Relaxed surfaces of LiCsBa2Th4F13N3 (Cmmm)

Miller indices refer to the conventional cell with roughly a = 8.0 Å, b = 8.1 Å, c = 23.2 Å. A slab's termination, or an adsorbate's site, needn't be the most stable one. Unless it was free, the lattice is the bulk crystal's, which may come from another functional.

A (001) slab (4 Ba, 2 Cs, 26 F, 2 Li, 6 N and 8 Th atoms), relaxed in r2SCAN+rVV10:
48
Lattice="5.6701 0 0 -0.0288 5.6701 0 0 0 39.6074" pbc="T T F"
Cs 1.296 1.303 8.488
F 2.78 2.794 10.305
F 5.636 2.858 10.283
F 2.83 5.65 10.283
F 0.041 0.041 10.563
Th 4.164 1.5 11.802
Th 1.479 4.171 11.802
N 2.833 0.002 13.114
N -0.013 2.833 13.114
N 2.822 2.837 13.118
F 5.639 5.668 13.127
Th 1.482 1.489 14.432
Th 4.16 4.182 14.432
F 0 0 15.721
F 2.836 0 15.899
F -0.015 2.836 15.899
F 2.821 2.835 15.902
F 1.395 1.402 17.841
Ba 4.261 1.403 17.848
Ba 1.381 4.268 17.848
F 4.247 4.269 17.84
F 0 0 19.804
F 2.835 0 19.804
Li 1.416 1.423 19.804
F -0.014 2.835 19.804
F 2.821 2.835 19.804
Li 4.225 4.247 19.803
F 1.394 1.401 21.767
Ba 4.26 1.402 21.759
Ba 1.38 4.267 21.759
F 4.246 4.268 21.767
F 2.834 0 23.708
F -0.014 2.834 23.708
F 2.82 2.835 23.705
F 0 0 23.887
Th 1.481 1.489 25.175
Th 4.16 4.181 25.176
F 0.002 0.002 26.481
N 2.819 2.834 26.489
N 5.654 2.837 26.493
N 2.808 5.668 26.493
Th 4.163 1.499 27.806
Th 1.477 4.17 27.806
F 5.601 5.629 29.045
F 2.812 0.02 29.325
F 0.005 2.812 29.325
F 2.861 2.876 29.302
Cs 4.345 4.367 31.12

A (001) slab (8 Ba, 4 Cs, 52 F, 4 Li, 12 N and 16 Th atoms), relaxed in r2SCAN+rVV10 with the first 54 atoms held:
96
Lattice="5.6701 0 0 -0.0288 5.6701 0 0 0 62.8347" pbc="T T F"
F 0 0 19.804
F 2.835 0 19.804
Li 1.416 1.424 19.804
F -0.014 2.835 19.804
F 2.821 2.835 19.804
Li 4.225 4.247 19.804
F 1.395 1.402 21.766
Ba 4.261 1.402 21.759
Ba 1.381 4.268 21.759
F 4.246 4.268 21.766
F 2.835 0 23.705
F -0.014 2.835 23.705
F 2.821 2.835 23.704
F 0 0 23.889
Th 1.482 1.49 25.174
Th 4.159 4.18 25.174
F 0 0 26.487
N 2.835 0 26.488
N -0.014 2.835 26.488
N 2.821 2.835 26.49
Th 4.167 1.496 27.803
Th 1.475 4.174 27.803
F 0 0 29.074
F 2.835 0 29.306
F -0.014 2.835 29.306
F 2.821 2.835 29.3
Cs 1.353 1.36 31.417
Cs 4.288 4.31 31.417
F 2.835 0 33.528
F -0.014 2.835 33.528
F 2.821 2.835 33.535
F 0 0 33.761
Th 4.167 1.496 35.032
Th 1.475 4.174 35.032
F 0 0 36.347
N 2.835 0 36.347
N -0.014 2.835 36.347
N 2.821 2.835 36.345
Th 1.482 1.49 37.661
Th 4.159 4.18 37.661
F 0 0 38.946
F 2.835 0 39.13
F -0.014 2.835 39.13
F 2.821 2.835 39.131
F 1.395 1.402 41.069
Ba 4.261 1.402 41.076
Ba 1.381 4.268 41.076
F 4.246 4.268 41.069
F 0 0 43.031
F 2.835 0 43.031
Li 1.416 1.424 43.031
F -0.014 2.835 43.031
F 2.821 2.835 43.031
Li 4.225 4.247 43.031
Cs 1.296 1.303 8.488
F 2.78 2.794 10.305
F 5.636 2.858 10.283
F 2.83 5.65 10.283
F 0.041 0.041 10.563
Th 4.164 1.5 11.802
Th 1.479 4.171 11.802
N 2.833 0.002 13.114
N -0.013 2.833 13.114
N 2.822 2.837 13.118
F 5.639 5.668 13.127
Th 1.482 1.489 14.432
Th 4.16 4.182 14.432
F 0 0 15.721
F 2.836 0 15.899
F -0.015 2.836 15.899
F 2.821 2.835 15.902
F 1.395 1.402 17.841
Ba 4.261 1.403 17.848
Ba 1.381 4.268 17.848
F 4.247 4.269 17.84
F 1.394 1.401 44.994
Ba 4.26 1.402 44.986
Ba 1.38 4.267 44.986
F 4.246 4.268 44.994
F 2.834 0 46.935
F -0.014 2.834 46.935
F 2.82 2.835 46.933
F 0 0 47.114
Th 1.481 1.489 48.403
Th 4.16 4.181 48.403
F 0.002 0.002 49.708
N 2.819 2.834 49.717
N 5.654 2.837 49.721
N 2.808 5.668 49.721
Th 4.163 1.499 51.033
Th 1.477 4.17 51.033
F 5.601 5.629 52.272
F 2.861 2.876 52.529
F 2.812 0.02 52.552
F 0.005 2.812 52.552
Cs 4.345 4.367 54.347
